Relaxed structures from a DFT study of Ga on Si's site next to a vacancy of Si in SiGe (F-43m)

They can include metastable forms and reference structures, such as a clean host or a free molecule. Learned potentials proposed many of the starting structures, and made any amorphous part.

A periodic cell (GaGe108Si106, charge -1), relaxed in HSE06:
215
Lattice="-0.0001 0 -16.6403 16.6402 0 0.0001 0 -16.6402 0" pbc="T T T"
Ge 11.106 -16.623 -16.636
Ge 8.332 -8.311 -16.636
Ge 13.846 -8.343 -16.637
Ge 16.556 -5.586 -16.611
Ge 11.103 -5.549 -16.638
Ge 13.855 -2.771 -16.638
Ge 8.376 -2.746 -16.614
Ga 4.153 -1.588 -15.455
Si 4.188 -6.77 -15.41
Si 1.387 -15.273 -15.253
Si 6.92 -15.274 -15.279
Si 12.491 -15.239 -15.251
Si 4.158 -12.486 -15.259
Si 9.693 -12.48 -15.258
Si 15.268 -12.471 -15.256
Si 1.404 -9.681 -15.26
Si 6.926 -9.689 -15.266
Si 1.352 -4.179 -15.331
Si 6.981 -4.151 -15.263
Si 15.244 -1.386 -15.253
Si 12.47 -9.727 -15.25
Si 15.2 -6.965 -15.229
Si 9.73 -6.945 -15.249
Si 12.479 -4.16 -15.245
Si 9.743 -1.366 -15.233
Ge 5.537 -8.232 -13.954
Ge 2.768 -0.103 -13.97
Ge 13.867 -16.634 -13.861
Ge 0.007 -13.869 -13.877
Ge 5.537 -13.891 -13.879
Ge 11.085 -13.863 -13.868
Ge 2.778 -11.085 -13.876
Ge 8.303 -11.09 -13.87
Ge 13.872 -11.098 -13.867
Ge 0 -8.319 -13.866
Ge 11.1 -8.335 -13.857
Ge 8.343 -5.563 -13.88
Ge 2.774 -5.515 -13.922
Ge 0.008 -2.774 -13.895
Ge 5.561 -2.813 -13.894
Ge 8.309 -0.003 -13.871
Ge 13.849 -5.551 -13.847
Ge 11.106 -2.769 -13.85
Si 4.131 -15.314 -12.541
Si 9.697 -15.256 -12.483
Si 15.263 -15.252 -12.479
Si 1.395 -12.482 -12.485
Si 6.917 -12.489 -12.488
Si 12.479 -12.481 -12.482
Si 4.166 -9.661 -12.527
Si 9.695 -9.71 -12.478
Si 15.259 -9.71 -12.477
Si 1.409 -6.922 -12.511
Si 6.927 -6.92 -12.497
Si 12.469 -6.938 -12.461
Si 4.175 -4.169 -12.499
Si 9.704 -4.156 -12.479
Si 15.267 -4.163 -12.493
Si 1.387 -1.386 -12.501
Si 6.92 -1.411 -12.501
Si 12.491 -1.384 -12.466
Ge 2.785 -13.888 -11.115
Ge 8.312 -13.867 -11.094
Ge 13.867 -13.868 -11.095
Ge 0.007 -11.097 -11.092
Ge 5.539 -11.076 -11.113
Ge 11.091 -11.094 -11.094
Ge 2.778 -8.311 -11.105
Ge 8.303 -8.318 -11.099
Ge 13.876 -8.32 -11.086
Ge 5.533 -5.553 -11.092
Ge 0.022 -5.544 -11.108
Ge 11.08 -5.548 -11.082
Ge 2.781 -2.776 -11.116
Ge 8.308 -2.773 -11.096
Ge 13.885 -2.775 -11.091
Ge 0.007 -0.009 -11.096
Ge 5.537 -0.011 -11.118
Ge 11.085 -0.001 -11.09
Si 1.395 -15.258 -9.709
Si 6.917 -15.261 -9.716
Si 12.479 -15.255 -9.708
Si 4.155 -12.477 -9.704
Si 9.702 -12.482 -9.709
Si 15.254 -12.481 -9.708
Si 1.396 -9.703 -9.709
Si 6.92 -9.704 -9.702
Si 12.479 -9.706 -9.707
Si 4.159 -6.936 -9.697
Si 9.683 -6.931 -9.699
Si 15.276 -6.93 -9.712
Si 1.402 -4.156 -9.711
Si 6.92 -4.161 -9.707
Si 12.485 -4.161 -9.709
Si 4.158 -1.392 -9.713
Si 9.693 -1.39 -9.707
Si 15.268 -1.389 -9.698
Ge 0.007 -13.864 -8.325
Ge 5.539 -13.886 -8.303
Ge 11.091 -13.867 -8.321
Ge 2.78 -11.067 -8.294
Ge 8.313 -11.096 -8.323
Ge 13.868 -11.093 -8.32
Ge 0.018 -8.316 -8.312
Ge 5.539 -8.315 -8.301
Ge 11.085 -8.32 -8.325
Ge 2.779 -5.541 -8.308
Ge 8.295 -5.544 -8.305
Ge 13.882 -5.546 -8.328
Ge 0.02 -2.776 -8.31
Ge 5.536 -2.777 -8.311
Ge 11.085 -2.774 -8.329
Ge 2.778 -0.009 -8.312
Ge 8.303 -0.002 -8.317
Ge 13.872 0.001 -8.325
Si 12.47 -1.383 -6.954
Si 4.166 -15.3 -6.888
Si 9.695 -15.251 -6.937
Si 15.259 -15.25 -6.937
Si 1.396 -12.482 -6.93
Si 6.92 -12.475 -6.931
Si 12.479 -12.48 -6.933
Si 9.699 -9.707 -6.934
Si 15.263 -9.708 -6.935
Si 4.147 -9.647 -6.874
Si 1.393 -6.918 -6.91
Si 6.908 -6.924 -6.9
Si 12.49 -6.936 -6.949
Si 4.158 -4.157 -6.905
Si 9.705 -4.165 -6.934
Si 15.259 -4.155 -6.93
Si 1.404 -1.393 -6.908
Si 6.926 -1.399 -6.916
Ge 11.101 -16.63 -5.562
Ge 13.865 -8.327 -5.554
Ge 11.107 -5.551 -5.564
Ge 13.846 -2.77 -5.57
Ge 2.778 -13.879 -5.538
Ge 8.303 -13.872 -5.545
Ge 13.876 -13.859 -5.547
Ge 0.018 -11.085 -5.543
Ge 5.539 -11.074 -5.542
Ge 11.085 -11.098 -5.546
Ge 8.317 -8.317 -5.544
Ge 5.537 -5.525 -5.488
Ge 16.634 -5.546 -5.529
Ge 2.773 -2.789 -5.494
Ge 8.333 -2.769 -5.538
Ge 5.537 -0.087 -5.459
Ge 0 0.001 -5.546
Ge 2.786 -8.21 -5.437
Si 12.47 -15.234 -4.165
Si 4.159 -12.47 -4.163
Si 9.683 -12.472 -4.158
Si 15.276 -12.485 -4.157
Si 6.908 -9.674 -4.151
Si 12.49 -9.722 -4.163
Si 9.744 -6.952 -4.179
Si 15.239 -6.935 -4.162
Si 12.478 -4.16 -4.169
Si 9.73 -1.382 -4.173
Si 15.2 -1.362 -4.192
Si 1.409 -15.284 -4.149
Si 6.927 -15.27 -4.147
Si 1.393 -9.683 -4.145
Si 6.969 -4.167 -4.125
Si 1.346 -4.143 -4.117
Si 4.115 -6.734 -3.961
Si 4.188 -1.543 -3.997
Ge 13.849 -16.62 -2.778
Ge 0.022 -13.881 -2.771
Ge 5.533 -13.866 -2.78
Ge 11.08 -13.855 -2.775
Ge 2.779 -11.081 -2.768
Ge 8.295 -11.078 -2.771
Ge 13.882 -11.101 -2.773
Ge 5.537 -8.261 -2.752
Ge 11.107 -8.337 -2.778
Ge 16.634 -8.303 -2.773
Ge 8.382 -5.567 -2.795
Ge 13.853 -5.549 -2.776
Ge 11.103 -2.771 -2.776
Ge 16.556 -2.743 -2.812
Ge 8.343 -0.012 -2.79
Ge 2.774 -0.055 -2.742
Ge 2.721 -5.225 -2.452
Ge 5.606 -3.005 -2.523
Si 4.175 -15.272 -1.396
Si 9.704 -15.252 -1.383
Si 15.267 -15.266 -1.39
Si 1.402 -12.484 -1.383
Si 6.92 -12.48 -1.388
Si 12.485 -12.482 -1.388
Si 4.158 -9.678 -1.384
Si 9.705 -9.707 -1.392
Si 15.259 -9.703 -1.381
Si 1.346 -6.89 -1.37
Si 6.969 -6.898 -1.394
Si 12.478 -6.942 -1.387
Si 9.723 -4.156 -1.383
Si 15.23 -4.162 -1.388
Si 1.353 -1.464 -1.405
Si 6.981 -1.396 -1.379
Si 12.479 -1.377 -1.387
Ge 2.76 -3.122 -0.349
Ge 5.606 -5.298 -0.231
Ge 2.781 -13.889 -0.003
Ge 8.308 -13.869 0
Ge 13.885 -13.864 -0.002
Ge 0.02 -11.083 -0.003
Ge 5.536 -11.084 -0.004
Ge 11.085 -11.102 -0.001
Ge 2.773 -8.267 -0.016
Ge 0.008 -0.027 -0.001
Ge 5.561 -0.027 -0.04

A periodic cell (GaGe108Si106, charge -2, net moment 1 μB), relaxed in HSE06:
215
Lattice="-0.0001 0 -16.6403 16.6402 0 0.0001 0 -16.6402 0" pbc="T T T"
Ge 2.777 -8.277 -16.632
Ge 8.329 -8.314 -16.638
Ge 13.843 -8.341 -16.636
Ge 16.561 -5.587 -16.606
Ge 8.32 -2.765 -16.634
Ga 4.166 -1.604 -15.472
Si 1.391 -15.279 -15.256
Si 6.915 -15.282 -15.289
Si 12.486 -15.252 -15.257
Si 4.158 -12.488 -15.26
Si 9.696 -12.487 -15.258
Si 15.263 -12.48 -15.256
Si 1.399 -9.691 -15.256
Si 6.931 -9.696 -15.257
Si 4.213 -6.837 -15.343
Si 1.375 -4.189 -15.337
Si 6.95 -4.206 -15.277
Si 9.71 -1.387 -15.255
Si 15.255 -1.393 -15.26
Si 12.471 -9.729 -15.248
Si 15.201 -6.965 -15.229
Si 9.725 -6.95 -15.245
Si 12.474 -4.162 -15.248
Ge 2.778 -0.114 -13.981
Ge 0.007 -13.876 -13.879
Ge 5.539 -13.896 -13.883
Ge 11.088 -13.871 -13.871
Ge 2.777 -11.092 -13.87
Ge 8.307 -11.097 -13.869
Ge 13.872 -11.102 -13.866
Ge 5.535 -8.278 -13.907
Ge 11.1 -8.335 -13.856
Ge 16.638 -8.323 -13.863
Ge 8.339 -5.561 -13.877
Ge 2.777 -5.54 -13.913
Ge 0.022 -2.786 -13.902
Ge 5.565 -2.834 -13.902
Ge 11.092 -2.773 -13.861
Ge 8.303 -0.011 -13.878
Ge 13.871 -0.003 -13.87
Ge 13.847 -5.552 -13.848
Si 4.132 -15.319 -12.546
Si 9.695 -15.263 -12.491
Si 15.261 -15.257 -12.484
Si 1.393 -12.488 -12.485
Si 6.918 -12.494 -12.489
Si 12.477 -12.485 -12.482
Si 4.167 -9.689 -12.499
Si 9.696 -9.712 -12.476
Si 15.258 -9.712 -12.474
Si 1.404 -6.925 -12.501
Si 6.932 -6.93 -12.49
Si 12.47 -6.939 -12.459
Si 4.173 -4.176 -12.5
Si 9.705 -4.165 -12.477
Si 15.271 -4.165 -12.498
Si 1.391 -1.389 -12.506
Si 6.915 -1.421 -12.509
Si 12.486 -1.39 -12.479
Ge 2.786 -13.89 -11.117
Ge 8.314 -13.871 -11.098
Ge 13.868 -13.87 -11.097
Ge 0.008 -11.099 -11.09
Ge 5.542 -11.089 -11.1
Ge 11.092 -11.095 -11.093
Ge 2.777 -8.316 -11.099
Ge 8.307 -8.319 -11.091
Ge 13.876 -8.321 -11.083
Ge 5.535 -5.557 -11.092
Ge 0.016 -5.547 -11.102
Ge 11.084 -5.548 -11.077
Ge 2.781 -2.78 -11.117
Ge 8.309 -2.775 -11.1
Ge 13.884 -2.778 -11.101
Ge 0.008 -0.012 -11.103
Ge 5.539 -0.016 -11.122
Ge 11.088 -0.003 -11.098
Si 1.393 -15.258 -9.714
Si 6.918 -15.261 -9.721
Si 12.477 -15.255 -9.712
Si 4.155 -12.476 -9.703
Si 9.701 -12.482 -9.709
Si 15.254 -12.481 -9.707
Si 1.394 -9.702 -9.703
Si 6.922 -9.704 -9.698
Si 12.478 -9.705 -9.703
Si 4.159 -6.936 -9.695
Si 9.687 -6.93 -9.693
Si 15.272 -6.929 -9.703
Si 1.4 -4.156 -9.711
Si 6.92 -4.161 -9.707
Si 12.492 -4.161 -9.709
Si 4.158 -1.392 -9.715
Si 9.696 -1.391 -9.714
Si 15.263 -1.389 -9.707
Ge 0.008 -13.863 -8.326
Ge 5.542 -13.873 -8.316
Ge 11.092 -13.866 -8.322
Ge 2.782 -11.063 -8.29
Ge 8.316 -11.092 -8.319
Ge 13.869 -11.09 -8.317
Ge 0.018 -8.312 -8.304
Ge 5.541 -8.31 -8.297
Ge 11.087 -8.316 -8.317
Ge 2.78 -5.537 -8.306
Ge 8.297 -5.542 -8.302
Ge 13.881 -5.544 -8.317
Ge 0.014 -2.772 -8.315
Ge 5.538 -2.773 -8.311
Ge 11.09 -2.774 -8.335
Ge 2.777 -0.003 -8.318
Ge 8.307 -0.001 -8.324
Ge 13.872 0.002 -8.329
Si 12.471 -1.381 -6.956
Si 4.167 -15.273 -6.915
Si 9.696 -15.248 -6.939
Si 15.258 -15.248 -6.939
Si 1.394 -12.476 -6.929
Si 6.922 -12.47 -6.931
Si 12.478 -12.476 -6.932
Si 9.698 -9.701 -6.928
Si 15.261 -9.703 -6.93
Si 4.149 -9.641 -6.868
Si 1.397 -6.914 -6.903
Si 6.905 -6.915 -6.894
Si 12.485 -6.93 -6.936
Si 4.156 -4.151 -6.903
Si 9.707 -4.156 -6.937
Si 15.263 -4.152 -6.924
Si 1.4 -1.389 -6.918
Si 6.931 -1.389 -6.923
Ge 11.101 -16.629 -5.562
Ge 11.093 -5.547 -5.553
Ge 13.844 -2.769 -5.568
Ge -0.001 -16.636 -5.55
Ge 2.777 -13.872 -5.543
Ge 8.307 -13.864 -5.546
Ge 13.876 -13.856 -5.548
Ge 0.019 -11.077 -5.539
Ge 5.541 -11.07 -5.537
Ge 11.088 -11.09 -5.543
Ge 8.313 -8.31 -5.537
Ge 13.869 -8.318 -5.545
Ge 0.008 -5.534 -5.52
Ge 5.545 -5.505 -5.48
Ge 2.779 -2.764 -5.503
Ge 8.33 -2.771 -5.542
Ge 5.535 -0.041 -5.505
Ge 2.796 -8.198 -5.425
Si 1.404 -15.275 -4.152
Si 6.932 -15.263 -4.157
Si 12.471 -15.232 -4.166
Si 4.159 -12.468 -4.163
Si 9.687 -12.466 -4.157
Si 15.272 -12.476 -4.156
Si 12.485 -9.709 -4.157
Si 9.712 -6.93 -4.157
Si 15.25 -6.927 -4.154
Si 12.474 -4.157 -4.165
Si 9.725 -1.377 -4.177
Si 15.201 -1.362 -4.192
Si 1.397 -9.676 -4.141
Si 6.905 -9.667 -4.142
Si 1.368 -4.129 -4.111
Si 6.939 -4.11 -4.113
Si 4.215 -1.478 -4.062
Si 4.129 -6.719 -3.947
Ge 13.847 -16.621 -2.779
Ge 0.017 -13.875 -2.774
Ge 5.535 -13.866 -2.784
Ge 11.084 -13.85 -2.775
Ge 2.78 -11.08 -2.764
Ge 8.297 -11.075 -2.769
Ge 13.881 -11.09 -2.771
Ge 0.007 -8.294 -2.761
Ge 11.093 -8.326 -2.774
Ge 8.328 -5.548 -2.777
Ge 13.854 -5.546 -2.773
Ge 11.091 -2.771 -2.775
Ge 16.562 -2.739 -2.814
Ge 2.778 -0.047 -2.767
Ge 8.339 -0.01 -2.788
Ge 5.544 -8.253 -2.733
Ge 5.49 -2.962 -2.571
Ge 2.744 -5.203 -2.429
Si 4.173 -15.274 -1.403
Si 9.705 -15.25 -1.393
Si 15.271 -15.271 -1.392
Si 1.4 -12.484 -1.383
Si 6.92 -12.48 -1.388
Si 12.492 -12.483 -1.387
Si 4.156 -9.677 -1.378
Si 9.706 -9.71 -1.383
Si 15.263 -9.697 -1.379
Si 1.368 -6.884 -1.357
Si 12.474 -6.938 -1.384
Si 9.704 -4.155 -1.382
Si 15.237 -4.161 -1.388
Si 1.376 -1.47 -1.415
Si 6.949 -1.411 -1.436
Si 12.475 -1.381 -1.389
Si 6.94 -6.886 -1.34
Ge 2.788 -3.149 -0.374
Ge 5.494 -5.349 -0.183
Ge 5.566 -0.036 -0.062
Ge 11.092 -16.634 0
Ge 2.782 -13.89 -0.007
Ge 8.309 -13.873 -0.002
Ge 13.884 -13.875 -0.004
Ge 0.014 -11.088 0.001
Ge 5.538 -11.085 0
Ge 11.09 -11.108 -0.001
Ge 11.091 -5.548 0.001
Ge 13.856 -2.773 0
Ge 0.022 -0.036 -0.013
